Relaxed structures from a DFT study of the gas-phase abstraction WCl5 + SiCl3 → WCl4 + SiCl4

They can include metastable forms and fragments. Learned potentials proposed many of the starting structures.

The products' complex (8 Cl, 1 Si and 1 W atoms, triplet), relaxed in ωB97X-D3(BJ):
10
pbc="F F F"
W 0.695 0.447 1.668
Cl 2.587 -0.005 0.526
Cl 1.603 1.903 3.147
Cl -0.011 -1.087 3.165
Cl -0.821 1.874 0.786
Cl -0.414 -1.371 -0.019
Cl -2.659 0.195 -1.871
Si -0.814 -0.587 -1.888
Cl -0.733 -2.149 -3.15
Cl 0.567 0.78 -2.365
